Relaxed crystal structures

Li7W5O16 (Cm), relaxed in r2SCAN+U+rVV10:
{"group": "Cm", "cell": {"a": 10.581, "b": 5.715, "c": 10.35, "beta": 109.6}, "sites": [["W", "2a", 0, 0, 0.02], ["W", "2a", 0.4914, 0, 0.5143], ["W", "4b", -0.0043, 0.2212, 0.2473], ["W", "2a", 0.7535, 0, 0.7643], ["Li", "2a", 0.2582, 0, 0.2554], ["Li", "4b", 0.4981, 0.2607, 0.7608], ["Li", "2a", 0.189, 0, 0.5633], ["Li", "2a", 0.666, 0, 0.0377], ["Li", "2a", 0.8013, 0, 0.4474], ["Li", "2a", 0.2876, 0, 0.9541], ["O", "2a", 0.1297, 0, 0.3657], ["O", "2a", 0.6212, 0, 0.8442], ["O", "2a", 0.8498, 0, 0.6456], ["O", "2a", 0.3849, 0, 0.152], ["O", "2a", 0.8534, 0, 0.1149], ["O", "2a", 0.3827, 0, 0.6114], ["O", "2a", 0.0952, 0, 0.8972], ["O", "2a", 0.601, 0, 0.3704], ["O", "4b", 0.1067, 0.2504, 0.1244], ["O", "4b", 0.6185, 0.2219, 0.6227], ["O", "4b", 0.8625, 0.2272, 0.8799], ["O", "4b", 0.3986, 0.2396, 0.3842]]}

Li7W5O16 (Cm), relaxed in r2SCAN:
{"group": "Cm", "cell": {"a": 10.66, "b": 5.719, "c": 10.376, "beta": 109.69}, "sites": [["W", "2a", 0, 0, 0.02], ["W", "2a", 0.4964, 0, 0.5138], ["W", "4b", 0.9977, 0.2207, 0.2459], ["W", "2a", 0.7563, 0, 0.7646], ["Li", "2a", 0.2609, 0, 0.2551], ["Li", "4b", 0.5005, 0.261, 0.7602], ["Li", "2a", 0.1931, 0, 0.5616], ["Li", "2a", 0.6679, 0, 0.0371], ["Li", "2a", 0.8044, 0, 0.4469], ["Li", "2a", 0.2865, 0, 0.9544], ["O", "2a", 0.1315, 0, 0.3637], ["O", "2a", 0.6236, 0, 0.8424], ["O", "2a", 0.8509, 0, 0.6455], ["O", "2a", 0.387, 0, 0.1513], ["O", "2a", 0.8552, 0, 0.1165], ["O", "2a", 0.3867, 0, 0.6084], ["O", "2a", 0.0952, 0, 0.8975], ["O", "2a", 0.6033, 0, 0.3674], ["O", "4b", 0.1075, 0.2499, 0.124], ["O", "4b", 0.6215, 0.2223, 0.6212], ["O", "4b", 0.8627, 0.2279, 0.8792], ["O", "4b", 0.4033, 0.2397, 0.3832]]}

LuWO4 (P-1), relaxed in r2SCAN+U+rVV10:
{"group": "P-1", "cell": {"a": 5.01, "b": 5.673, "c": 5.199, "alpha": 92.75, "beta": 95.57, "gamma": 89.09}, "sites": [["Lu", "2i", 0.4918, 0.674, 0.2695], ["W", "2i", 0.0118, 0.1385, 0.2176], ["O", "2i", 0.241, 0.1287, 0.9374], ["O", "2i", 0.8012, 0.0974, 0.5678], ["O", "2i", 0.258, 0.3752, 0.3821], ["O", "2i", 0.7504, 0.3553, 0.1152]]}

Li7W5O16 (P1), relaxed in r2SCAN+U+rVV10:
{"group": "P1", "cell": {"a": 6.065, "b": 5.748, "c": 10.334, "alpha": 91.33, "beta": 107.47, "gamma": 60.59}, "sites": [["W", "1a", 0, 0.02, 0.02], ["W", "1a", 0.9795, 0.5183, 0.5143], ["W", "1a", 0.9993, 0.2236, 0.2449], ["W", "1a", 0.9926, 0.7783, 0.2502], ["W", "1a", 0.5046, 0.2243, 0.7631], ["Li", "1a", 0.5187, 0.7441, 0.257], ["Li", "1a", 1.0216, 0.7705, 0.763], ["Li", "1a", 0.9786, 0.2692, 0.7668], ["Li", "1a", 0.3773, 0.8023, 0.5649], ["Li", "1a", 0.337, 0.3284, 0.0409], ["Li", "1a", 0.6064, 0.2103, 0.4505], ["Li", "1a", 0.578, 0.712, 0.9554], ["O", "1a", 0.2555, 0.8678, 0.3677], ["O", "1a", 0.2471, 0.3897, 0.8469], ["O", "1a", 0.7061, 0.1616, 0.6501], ["O", "1a", 0.7746, 0.6082, 0.1541], ["O", "1a", 0.7111, 0.1343, 0.1208], ["O", "1a", 0.7661, 0.6218, 0.6139], ["O", "1a", 0.1952, 0.9258, 0.8985], ["O", "1a", 0.2055, 0.3987, 0.3715], ["O", "1a", 0.2457, 0.121, 0.1359], ["O", "1a", 0.1856, 0.6576, 0.1145], ["O", "1a", 0.2321, 0.6058, 0.6231], ["O", "1a", 0.2447, 0.1579, 0.6232], ["O", "1a", 0.7226, 0.3558, 0.8876], ["O", "1a", 0.7297, 0.9004, 0.8762], ["O", "1a", 0.7929, 0.8448, 0.3864], ["O", "1a", 0.8031, 0.3625, 0.3859]]}
